Relaxed structures from a DFT study of an O vacancy near the interface of amorphous Al2O3 on amorphous InGa3Zn2O8

They can include metastable forms and reference structures, such as a clean host or a free molecule. Learned potentials proposed many of the starting structures, and made any amorphous part.

A periodic cell (Al52Ga30In10O157Zn20, charge +1, net moment 1 μB), relaxed in HSE06:
269
Lattice="11 0 0 0 11 0 0 0 25.3497" pbc="T T T"
Ga 8.369 3.943 0.22
O 7.865 9.37 0.221
O 0.277 9.905 0.278
In 2.537 3.9 0.396
Zn 7.519 0.311 0.703
Zn 3.593 0.681 0.671
O 5.603 7.189 0.681
Ga 9.581 9.093 0.922
Ga 5.542 5.241 0.951
Ga 3.449 7.335 0.981
O 3.686 5.466 1.12
O 8.944 5.498 1.138
O 5.793 3.193 1.198
In 10.976 6.197 1.229
O 1.517 7.718 1.174
O 8.983 2.863 1.593
Zn 10.931 2.892 1.644
O 0.34 1.005 1.734
O 2.967 2.307 1.666
O 3.28 10.121 1.744
Zn 1.438 9.685 1.886
O 8.969 10.548 2.147
O 6.269 0.363 2.203
O 0.73 4.493 2.338
O 9.866 7.806 2.319
Ga 6.033 2.11 2.621
O 5.978 5.522 2.79
Zn 8.293 6.419 2.753
O 3.934 7.815 2.755
Ga 10.279 0.404 3.121
O 7.239 8.004 3.101
Zn 8.679 3.671 3.271
Ga 5.608 7.293 3.346
Ga 2.81 2.032 3.45
Ga 3.855 9.887 3.452
In 7.279 10.011 3.469
O 0.358 9.851 3.58
O 7.264 2.464 3.947
O 4.634 2.563 3.856
Zn 4.752 4.599 3.913
O 0.92 6.744 3.897
Ga 10.685 8.097 3.959
O 2.879 0.371 4.136
Ga 1.234 4.832 4.074
O 9.975 1.834 4.292
O 8.679 5.243 4.294
Zn 2.778 7.146 4.28
O 5.415 9.747 4.396
O 1.739 2.963 4.573
O 3.074 5.223 4.668
O 2.952 8.919 5.007
O 8.577 10.681 4.978
Zn 1.593 10.336 5.077
Ga 8.269 1.524 5.22
O 5.143 7.205 5.171
Ga 5.43 2.462 5.567
O 5.863 4.264 5.643
O 10.019 8.058 5.642
O 0.485 4.702 5.814
Zn 10.671 2.912 5.857
Ga 4.602 8.839 5.963
O 6.6 1.175 6.129
In 7.778 4.973 6.175
O 8.718 2.858 6.518
In 2.403 3.893 6.511
Zn 4.772 5.871 6.46
Zn 10.71 6.347 6.577
O 3.987 2.432 6.738
In 9.058 9.576 6.715
O 0.625 10.347 6.692
O 4.505 10.426 6.998
O 7.047 9.174 7.236
O 9.137 5.733 7.448
Ga 6.276 10.824 7.378
O 0.921 2.478 7.454
O 1.282 7.09 7.453
Zn 1.615 0.664 7.635
O 6.285 5.974 7.702
Ga 0.847 8.792 7.745
O 3.562 5.099 7.753
O 4.208 8.015 7.778
O 8.801 0.267 8.12
Ga 4.413 1.905 8.441
In 7.999 2.224 8.5
O 10.114 8.917 8.468
O 6.09 1.157 8.713
Zn 2.792 6.695 8.7
Ga 3.846 9.746 8.665
In 6.146 7.816 8.783
O 3.109 0.728 8.884
O 2.041 9.458 8.928
Ga 5.448 4.824 8.999
Ga 0.324 2.696 9.221
O 7.115 3.982 9.193
Zn 8.779 5.123 9.218
O 9.621 3.218 9.574
O 4.455 3.289 9.638
O 5.437 9.68 9.653
O 0.179 0.89 9.818
Ga 9.54 10.952 9.821
O 1.532 3.938 9.859
Ga 9.53 7.947 9.899
O 4.87 6.268 10.03
O 7.787 7.426 9.962
O 10.082 6.259 10.28
Zn 1.833 10.974 10.306
Zn 6.25 0.221 10.597
O 8.171 1.019 10.619
O 2.061 6.849 10.639
Ga 3.03 3.324 10.78
O 9.806 9.489 11.021
In 0.655 5.362 11.198
O 2.869 9.78 11.367
O 2.371 1.743 11.496
In 9.041 2.65 11.689
Zn 7.828 6.443 11.67
Ga 4.438 6.293 11.826
Ga 2.166 8.218 11.886
O 5.191 0.967 12.048
O 0.006 3.427 12.146
O 3.553 4.583 12.059
O 8.451 4.693 12.114
Zn 3.505 0.178 12.501
O 6.079 6.859 12.462
Ga 0.936 1.632 12.736
Ga 9.864 9.071 12.872
O 10.105 1.202 13.031
O 3.484 7.436 12.968
O 8.496 7.854 12.991
O 0.611 8.275 13.008
Ga 5.755 2.11 13.326
O 0.657 5.621 13.294
O 7.467 2.689 13.375
O 1.784 0.112 13.515
Ga 6.734 8.25 13.533
Zn 3.533 3.671 13.72
O 6.617 10.04 13.724
Al 8.135 4.286 13.771
Al 0.257 4.046 13.918
O 1.577 2.817 14.016
Al 0.703 7.034 14.3
O 9.815 9.935 14.513
O 9.632 3.907 14.617
Ga 9.688 0.78 14.79
O 7.525 5.602 14.766
Al 3.752 7.486 14.792
O 4.21 5.675 14.986
O 3.398 9.318 15.043
O 5.532 1.438 15.101
O 5.792 7.615 15.086
Al 2.029 10.49 15.122
Al 6.521 10.911 15.209
O 2.11 6.827 15.282
O 10.352 7.229 15.388
Al 5.875 5.802 15.593
O 3.318 3.439 15.663
O 8.114 0.475 15.83
O 0.892 4.297 15.815
Al 8.743 6.53 15.815
Al 1.598 2.519 15.874
Al 2.606 5.181 15.889
O 2.402 0.948 16.049
O 10.709 1.891 15.961
Al 10.052 8.93 16.037
O 8.316 8.254 16.117
O 0.761 9.655 16.073
Al 4.848 2.704 16.219
Al 9.903 3.552 16.422
O 5.921 4.114 16.383
O 5.808 9.854 16.428
Al 6.629 8.256 16.714
Al 4.142 9.389 16.669
O 9.073 5.16 16.907
O 8.214 2.863 16.985
O 4.135 7.675 16.996
O 6.806 6.373 17.114
Al 7.412 4.412 17.334
Al 8.062 1.204 17.478
O 2.67 5.334 17.629
O 4.443 1.955 17.707
O 3.024 10.198 17.651
O 1.689 2.588 17.788
Al 1.286 9.631 17.789
Al 2.822 1.02 17.94
O 10.3 9.11 18.083
O 10.461 3.48 18.2
Al 2.987 7.008 18.163
O 6.653 0.595 18.323
O 1.515 7.964 18.251
O 9.496 0.799 18.432
Al 1.319 4.351 18.39
O 6.908 8.533 18.444
Al 0.06 1.805 18.513
O 1.038 0.225 18.572
O 0.227 5.735 18.588
Al 7.348 6.837 18.911
Al 9.569 5.071 18.957
O 9.099 6.876 19.036
Al 10.868 7.437 18.958
O 7.612 4.792 19.052
Al 5.268 1.541 19.246
Al 9.579 10.248 19.327
Al 6.484 10.049 19.409
O 3.525 0.923 19.687
O 4.826 9.357 19.657
O 3.584 6.801 19.786
O 6.091 2.912 20.138
O 1.995 4.26 20.093
O 6.072 6.439 20.076
O 0.593 1.911 20.231
O 8.09 10.063 20.2
Al 1.099 0.166 20.473
Al 6.25 4.702 20.53
O 5.866 0.463 20.628
Al 5.024 7.836 20.641
O 2.189 9.74 20.575
O 9.879 4.719 20.674
O 0.282 7.499 20.677
Al 3.867 10.441 20.688
Al 3.057 5.508 20.84
O 10.553 10.341 20.756
Al 1.407 3.036 21.256
O 4.477 4.593 21.385
Al 6.698 1.821 21.494
Al 0.146 5.834 21.541
Al 1.823 8.159 21.536
O 6.376 8.607 21.57
O 1.905 6.268 21.928
O 3.694 8.236 21.874
Al 7.728 9.588 21.879
O 8.367 2.359 21.98
O 7.286 4.887 22.03
Al 8.973 4.229 22.152
O 1.116 0.416 22.26
O 2.783 2.456 22.258
O 0.505 3.995 22.39
O 4.019 10.944 22.474
Al 10.731 10.191 22.583
Al 4.239 3.382 22.657
O 9.209 9.068 22.706
O 7.221 0.113 22.84
O 5.724 2.446 22.844
O 9.879 6.041 22.768
Al 2.583 0.828 23.041
O 0.917 8.844 23.032
Al 6.659 5.782 23.436
O 5.094 6.419 23.374
Al 8.549 1.375 23.471
Al 9.337 7.485 23.541
Al 4.298 7.933 23.478
Al 5.483 10.827 23.51
O 10.049 0.486 23.862
O 9.331 3.779 23.944
O 7.665 7.126 24.023
Al 0.095 3.976 24.068
O 5.478 9.161 24.119
O 4.122 3.487 24.412
O 2.97 8.034 24.632
O 2.159 0.551 24.689
Al 5.776 2.596 24.769
O 6.697 4.599 24.824
Al 1.136 8.402 24.778
O 5.184 0.865 24.902
O 7.591 1.912 24.866
O 0.976 5.157 25.009
O 10.35 7.716 24.981
Al 6.657 8.202 25.047
O 0.575 2.599 25.06
Al 0.451 0.758 25.219

A periodic cell (Al52Ga30In10O157Zn20), relaxed in HSE06:
269
Lattice="11 0 0 0 11 0 0 0 25.3497" pbc="T T T"
Ga 8.374 3.937 0.218
O 7.865 9.357 0.227
O 0.281 9.897 0.274
In 2.537 3.892 0.385
Zn 7.522 0.302 0.696
Zn 3.59 0.684 0.668
O 5.617 7.179 0.708
Ga 9.582 9.084 0.927
Ga 5.543 5.232 0.95
Ga 3.437 7.324 0.986
O 3.685 5.457 1.117
O 8.939 5.494 1.143
O 5.78 3.183 1.195
In 10.97 6.187 1.234
O 1.51 7.71 1.181
O 8.988 2.861 1.593
Zn 10.938 2.886 1.645
O 0.336 0.996 1.729
O 2.963 2.309 1.671
O 3.275 10.129 1.747
Zn 1.434 9.691 1.888
O 8.974 10.543 2.142
O 6.272 0.359 2.193
O 9.871 7.8 2.331
O 0.719 4.493 2.356
Ga 6.037 2.104 2.62
O 5.978 5.512 2.79
Zn 8.297 6.415 2.766
O 3.927 7.817 2.75
Ga 10.279 0.399 3.128
O 7.24 8.002 3.107
Zn 8.69 3.667 3.277
Ga 5.606 7.29 3.322
Ga 2.816 2.035 3.456
Ga 3.844 9.895 3.456
In 7.279 10.011 3.465
O 0.364 9.851 3.59
O 4.644 2.548 3.866
O 7.276 2.452 3.937
Zn 4.761 4.584 3.915
O 0.939 6.747 3.914
Ga 10.699 8.095 3.968
O 2.863 0.374 4.137
Ga 1.25 4.835 4.087
O 9.99 1.839 4.291
O 8.684 5.24 4.302
Zn 2.798 7.151 4.297
O 5.413 9.766 4.387
O 1.753 2.971 4.583
O 3.091 5.225 4.672
O 2.954 8.934 5.012
O 8.596 10.682 4.954
O 5.13 7.224 5.15
Zn 1.592 10.351 5.109
Ga 8.281 1.524 5.219
Ga 5.445 2.457 5.583
O 5.882 4.262 5.631
O 10.021 8.046 5.647
O 0.506 4.708 5.828
Zn 10.678 2.919 5.875
Ga 4.613 8.864 5.962
O 6.622 1.175 6.14
In 7.788 4.98 6.195
Zn 4.786 5.872 6.424
O 8.73 2.867 6.506
In 2.413 3.876 6.536
Zn 10.727 6.346 6.593
In 9.077 9.583 6.702
O 0.585 10.334 6.7
O 4.02 2.458 6.767
O 4.53 10.452 6.992
O 7.064 9.178 7.223
Ga 6.297 10.831 7.416
O 0.923 2.49 7.467
O 9.158 5.732 7.462
O 1.284 7.1 7.494
O 3.595 5.11 7.743
O 6.293 6.005 7.664
Zn 1.515 0.639 7.752
O 4.211 8.052 7.767
Ga 0.84 8.799 7.782
O 8.8 0.268 8.079
Ga 4.425 1.938 8.482
In 8.005 2.227 8.491
O 10.103 8.946 8.51
O 6.101 1.181 8.73
Zn 2.853 6.736 8.684
Ga 3.856 9.79 8.66
In 6.165 7.83 8.77
O 3.13 0.749 8.895
O 2.041 9.524 8.919
Ga 5.431 4.843 8.963
O 7.102 4 9.127
Ga 0.324 2.733 9.247
Zn 8.789 5.126 9.238
O 9.603 3.215 9.552
O 5.472 9.707 9.62
O 0.216 0.872 9.72
O 4.455 3.321 9.684
O 1.571 3.954 9.839
Ga 9.572 10.915 9.769
Ga 9.53 7.933 9.932
O 4.862 6.315 9.969
O 7.799 7.367 9.953
O 10.125 6.255 10.287
Zn 1.895 0.053 10.36
Zn 6.263 0.236 10.642
O 8.209 0.982 10.578
O 2.125 6.949 10.635
Ga 3.04 3.356 10.855
O 9.806 9.481 11.033
In 0.762 5.42 11.16
O 2.933 9.828 11.37
O 2.367 1.765 11.532
In 9.015 2.588 11.698
Zn 7.792 6.397 11.686
Ga 4.366 6.378 11.751
Ga 2.177 8.303 11.921
O 10.968 3.427 12.005
O 3.393 4.74 12.037
O 5.264 1 12.086
O 8.361 4.635 12.129
O 6.033 6.884 12.411
Zn 3.608 0.203 12.544
Ga 0.989 1.589 12.818
Ga 9.846 9.06 12.884
O 10.153 1.177 13.032
O 3.481 7.489 12.987
O 8.489 7.824 12.982
O 0.615 8.278 13.014
Ga 5.75 2.286 13.337
O 0.603 5.613 13.263
O 7.605 2.54 13.431
O 1.861 0.085 13.523
Ga 6.718 8.23 13.516
Al 0.131 4.008 13.691
Zn 4.161 4.033 13.702
O 6.621 10.01 13.707
Al 8.108 4.207 13.799
O 1.344 2.832 14.108
Al 0.708 7.007 14.284
O 9.818 9.93 14.514
O 9.655 3.952 14.628
Ga 9.666 0.791 14.793
O 7.525 5.563 14.774
Al 3.755 7.478 14.811
O 4.245 5.662 14.963
O 5.528 1.416 15.097
O 5.807 7.594 15.083
O 3.398 9.303 15.054
Al 2.041 10.478 15.142
Al 6.507 10.924 15.169
O 2.118 6.751 15.252
O 10.367 7.212 15.378
O 3.276 3.437 15.618
Al 5.898 5.788 15.62
O 8.107 0.44 15.828
Al 8.765 6.495 15.797
Al 1.577 2.522 15.889
Al 2.596 5.116 15.903
O 10.665 1.856 16.02
Al 10.057 8.914 16.031
O 2.384 0.941 16.054
O 8.335 8.22 16.107
O 0.769 9.629 16.073
Al 4.808 2.686 16.168
O 0.882 4.268 16.158
Al 9.961 3.562 16.441
O 5.9 4.105 16.413
O 5.819 9.844 16.407
Al 6.651 8.256 16.692
Al 4.157 9.389 16.668
O 9.069 5.15 16.923
O 8.219 2.851 16.969
O 4.124 7.666 16.966
O 6.8 6.373 17.125
Al 7.411 4.377 17.339
Al 8.067 1.192 17.458
O 2.73 5.334 17.638
O 4.433 1.95 17.686
O 3.028 10.188 17.652
O 1.679 2.52 17.831
Al 1.289 9.612 17.791
Al 2.819 1.017 17.938
O 10.293 9.083 18.081
Al 1.283 4.343 18.248
Al 2.998 7 18.155
O 6.652 0.592 18.317
O 10.425 3.452 18.252
O 1.52 7.949 18.252
O 6.913 8.538 18.425
O 9.475 0.772 18.45
Al 0.048 1.78 18.524
O 1.016 0.18 18.595
O 0.214 5.73 18.577
Al 7.346 6.835 18.897
Al 9.566 5.053 18.96
Al 10.862 7.421 18.953
O 7.601 4.777 19.056
O 9.09 6.863 19.057
Al 5.264 1.541 19.221
Al 9.571 10.22 19.33
Al 6.489 10.058 19.382
O 3.536 0.911 19.68
O 4.847 9.348 19.676
O 3.588 6.813 19.786
O 1.966 4.255 20.038
O 6.079 2.911 20.129
O 6.077 6.442 20.074
O 8.077 10.024 20.208
O 0.573 1.872 20.254
Al 1.083 0.135 20.481
Al 6.25 4.701 20.512
O 5.872 0.464 20.621
O 2.199 9.724 20.584
O 9.866 4.714 20.685
O 0.282 7.489 20.674
Al 5.023 7.825 20.655
Al 3.872 10.44 20.684
Al 3.036 5.484 20.787
O 10.54 10.306 20.767
Al 1.402 3.041 21.21
O 4.465 4.593 21.368
Al 6.685 1.828 21.48
Al 0.147 5.819 21.53
Al 1.828 8.135 21.532
O 6.36 8.566 21.634
O 1.908 6.246 21.907
O 3.691 8.216 21.889
Al 7.713 9.56 21.886
O 8.354 2.345 21.983
O 7.278 4.879 22.028
O 2.773 2.444 22.232
Al 8.963 4.215 22.15
O 1.111 0.372 22.274
O 0.515 3.983 22.38
O 4.019 10.936 22.474
Al 4.225 3.379 22.637
Al 10.725 10.161 22.588
O 9.199 9.049 22.718
O 5.717 2.448 22.836
O 9.895 6.033 22.778
O 7.215 0.085 22.854
Al 2.578 0.823 23.03
O 0.909 8.809 23.036
Al 6.656 5.769 23.438
O 5.089 6.399 23.42
Al 8.533 1.346 23.464
Al 9.339 7.469 23.548
Al 4.299 7.919 23.486
Al 5.478 10.808 23.515
O 10.04 0.471 23.866
O 9.331 3.78 23.941
O 7.667 7.106 24.034
Al 0.096 3.975 24.054
O 5.465 9.15 24.148
O 4.112 3.476 24.398
O 2.967 8.021 24.64
O 2.159 0.562 24.686
Al 5.772 2.592 24.759
O 6.697 4.582 24.824
Al 1.133 8.387 24.781
O 5.18 0.862 24.897
O 7.589 1.904 24.862
O 0.974 5.15 25.012
O 10.344 7.706 24.994
O 0.569 2.598 25.057
Al 6.657 8.186 25.054
Al 0.447 0.754 25.211
